Relaxed point defects in Na3TeF (Pm-3m)

Each is one defect in a periodic cell, named by the atoms that it adds and removes. Nearby atoms may have rearranged, and its site needn't be the most stable one. Unless it was free, the lattice is the bulk crystal's, which may come from another functional.

One interstitial H atom (F10HNa30Te10, charge +1), loosely relaxed in r2SCAN:
51
Lattice="9.336 -4.668 0 4.668 9.336 0 0 4.668 9.336" pbc="T T T"
Na 6.949 -2.513 0.042
Te 4.802 -0.059 0.048
H 10.964 -0.05 0.022
Te 9.242 -0.036 0.034
Na 2.437 2.162 0.036
Na 6.923 2.413 0.042
Na 11.733 2.437 0.038
Te 4.568 4.638 0.04
Na 7.006 6.953 0.041
Te 4.706 9.316 0.041
Te 9.305 4.597 0.058
Na 9.349 -2.44 2.425
F 2.345 2.296 2.352
Na 4.669 2.301 2.404
F 7 2.305 2.372
F 11.656 2.288 2.364
Na 9.327 2.352 2.434
Na 7.001 4.639 2.422
Na 11.666 4.622 2.427
Na 9.344 6.94 2.39
F 11.679 6.948 2.372
Na 4.671 6.976 2.382
F 7.008 6.954 2.363
Na 7.033 9.271 2.396
Na 6.939 -0.044 2.493
Na 2.398 4.623 2.488
Te 9.344 -0.05 4.674
Na 2.34 2.276 4.72
Na 6.994 2.296 4.713
Te 4.67 4.625 4.713
Na 2.35 6.944 4.709
Na 7.002 6.969 4.705
Na 11.674 6.96 4.705
Te 4.685 9.289 4.701
Te 9.333 9.294 4.711
Te 9.346 4.634 4.752
Na 11.738 4.626 6.917
Na 9.343 2.228 6.985
Na 4.671 2.275 7.046
F 7.018 2.276 7.047
Na 2.354 4.609 7.014
Na 6.948 4.619 6.95
Na 4.678 6.944 7.016
Na 9.327 7.019 7.001
Na 6.987 9.299 7.02
Na 11.678 9.288 6.995
Na 4.677 11.654 7.031
F 2.337 6.956 7.053
F 7.004 6.963 7.055
F 11.659 6.958 7.052
F 7.006 11.624 7.059

One interstitial H atom (F20HNa60Te20, charge -1), relaxed in r2SCAN:
101
Lattice="4.668 9.336 9.336 9.336 -4.668 9.336 4.668 9.336 -9.336" pbc="T T T"
Na 7.014 6.991 -4.668
Te 4.691 9.347 -4.658
Na 6.938 11.73 -4.619
Na 6.995 4.667 -2.319
Na 4.678 7.002 -2.322
F 7.01 6.999 -2.325
Na 9.346 6.995 -2.327
Na 7.011 9.338 -2.322
F 7.032 11.646 -2.269
Na 9.335 11.673 -2.327
Na 7.012 14.019 -2.207
Te 0.016 0.014 -0.007
Na 2.256 2.422 -0.042
Na 6.989 2.35 0.04
Te 4.656 4.673 0.008
Te 9.346 4.69 0.03
Na 7.008 6.999 0.014
Na 11.751 7.08 -0.047
Te 4.665 9.308 0.025
Te 9.351 9.318 -0.002
Na 7.022 11.64 0.034
Te 9.367 13.99 0.029
Na 2.341 0.013 2.329
F 2.344 2.317 2.339
Na 9.35 2.317 2.338
Na 4.638 2.351 2.34
F 6.978 2.361 2.339
F 11.711 2.355 2.343
Na 7.01 4.683 2.332
Na 11.691 4.698 2.341
Na 4.631 6.964 2.344
F 7.004 6.999 2.339
Na 9.379 7.034 2.335
F 11.698 6.999 2.337
Na 14.028 7.033 2.343
H 14.079 9.144 2.329
Na 7.002 9.311 2.333
Na 11.9 9.287 2.331
F 7.044 11.623 2.336
Na 9.403 11.593 2.339
F 11.727 11.598 2.331
Na 11.735 13.937 2.342
Na 7.024 13.981 2.344
Na 9.368 16.325 2.344
F 11.684 16.324 2.338
Te 9.342 -0.009 4.535
Na 6.978 2.356 4.634
Na 11.699 2.358 4.637
Te 9.345 4.692 4.646
Na 7.036 11.637 4.635
Te 4.658 -0.003 4.653
Te 4.659 4.678 4.675
Na 7.009 7.007 4.667
Na 11.742 7.076 4.716
Te 4.666 9.306 4.65
Te 9.351 9.318 4.678
Na 11.737 11.606 4.723
Te 9.369 13.984 4.655
Te 14.003 13.987 4.686
Te 13.994 9.385 5.194
F 6.983 -2.367 6.936
Na 9.337 -2.327 6.872
Na 6.993 0.004 6.862
Na 11.67 0.008 6.868
F 6.962 2.375 6.923
Na 9.333 2.363 6.851
F 11.717 2.37 6.927
F 7.028 11.644 6.938
Na 6.998 4.669 7.005
Na 11.68 4.671 7.01
Na 4.674 7.006 7.015
F 7.004 6.999 7.008
Na 9.342 6.994 7.008
Na 7.012 9.338 7.014
Na 9.332 11.678 7.015
Na 16.347 14.006 7.016
F 11.648 6.973 7.068
Na 14.006 7.012 7.115
Na 11.653 9.349 7.134
F 11.628 11.712 7.085
Na 14.005 11.698 7.144
F 16.382 11.711 7.085
Te 9.318 0.048 8.808
Na 7.071 2.269 9.277
Na 11.611 2.254 9.286
Te 9.335 4.656 9.328
Na 7.016 6.987 9.346
Na 11.667 6.979 9.366
Te 9.326 9.341 9.354
Na 16.372 11.688 9.38
Te 14.02 9.327 9.472
Na 11.547 -0.044 11.704
Na 9.353 2.032 11.664
F 11.64 2.283 11.673
Na 11.62 4.603 11.663
Na 9.335 6.983 11.668
F 11.646 6.961 11.668
Na 14.005 6.987 11.676
Na 11.678 9.33 11.665
Na 11.656 6.965 13.969
Na 11.609 2.276 14.059

One interstitial H atom (F20HNa60Te20, atomic moments summing to 0.5 μB), relaxed in r2SCAN:
101
Lattice="4.668 9.336 9.336 9.336 -4.668 9.336 4.668 9.336 -9.336" pbc="T T T"
Na 7.004 6.992 -4.67
Te 4.671 9.338 -4.672
Na 7.005 11.661 -4.651
Na 2.354 4.671 -2.394
Na 6.998 4.667 -2.324
Na 4.672 7.004 -2.328
F 7.003 6.999 -2.331
Na 9.335 6.997 -2.329
Na 7.002 9.331 -2.325
F 7.014 11.66 -2.312
Na 9.336 11.669 -2.325
Na 7.012 14.007 -2.292
Na 2.332 2.337 -0.022
Na 7 2.331 0.013
Te 4.668 4.666 -0.002
Te 9.337 4.666 0.007
Na 7.004 6.999 0.003
Na 11.675 7.008 -0.022
Te 4.669 9.331 0.008
Te 9.338 9.332 0.003
Na 7.011 11.666 0.014
Te 9.338 14.004 0.009
Na 2.335 0 2.327
F 2.323 2.341 2.328
Na 4.662 2.336 2.327
F 6.997 2.34 2.332
Na 9.34 2.327 2.328
F 11.68 2.336 2.331
Na 7.002 4.67 2.327
Na 11.676 4.67 2.327
Na 4.665 6.994 2.328
F 7.003 7 2.332
Na 9.342 7.003 2.329
F 11.688 7.01 2.331
Na 14.009 6.997 2.324
Na 6.999 9.329 2.328
Na 11.693 9.33 2.342
H 14.015 9.306 2.317
F 11.688 11.649 2.334
F 7.008 11.658 2.332
Na 9.345 11.657 2.333
Na 11.677 13.993 2.332
Na 9.343 16.333 2.326
F 11.673 16.334 2.332
Te 9.337 -0.003 4.625
Te 4.664 -0.006 4.663
Na 6.996 2.332 4.654
Na 11.68 2.339 4.653
Te 4.662 4.666 4.666
Te 9.337 4.673 4.663
Na 7.004 6.999 4.667
Na 11.672 6.997 4.687
Te 4.668 9.324 4.665
Te 9.344 9.331 4.672
Na 7.012 11.662 4.656
Na 11.672 11.661 4.688
Te 9.346 14 4.663
Te 14.004 13.991 4.669
Te 14.005 9.336 4.858
Na 6.981 -0.007 6.939
Na 9.332 2.353 6.937
Na 9.34 -2.359 6.952
F 6.993 -2.349 6.98
F 6.989 2.343 6.981
F 11.681 2.345 6.978
Na 6.999 4.67 7.006
Na 11.671 4.668 7.01
Na 4.671 7.003 7.012
F 7.003 7.001 7.005
Na 9.336 6.998 7.013
F 11.664 6.99 7.028
Na 14.01 6.99 7.045
Na 7.004 9.333 7.01
Na 11.658 9.329 7.045
F 7.016 11.659 6.981
Na 9.338 11.665 7.011
F 11.661 11.675 7.027
Na 14.001 11.681 7.042
F 16.348 11.679 7.028
Na 16.335 14.001 7.011
Te 9.337 -0.004 9.138
Na 7.011 2.323 9.316
Na 11.663 2.32 9.313
Te 9.336 4.663 9.338
Na 7.006 6.997 9.339
Te 4.672 9.333 9.334
Te 9.337 9.332 9.344
Na 11.669 6.991 9.351
Te 14.005 9.332 9.369
Na 16.341 11.673 9.35
Na 11.657 -0.01 11.671
Na 9.338 2.31 11.67
F 11.656 2.313 11.667
Na 11.663 4.656 11.668
Na 9.335 6.996 11.664
F 11.663 6.994 11.669
Na 14.002 7.002 11.666
Na 11.673 9.336 11.665
Na 16.333 9.331 11.665
Na 11.671 2.324 14.024
Na 11.669 6.985 13.991
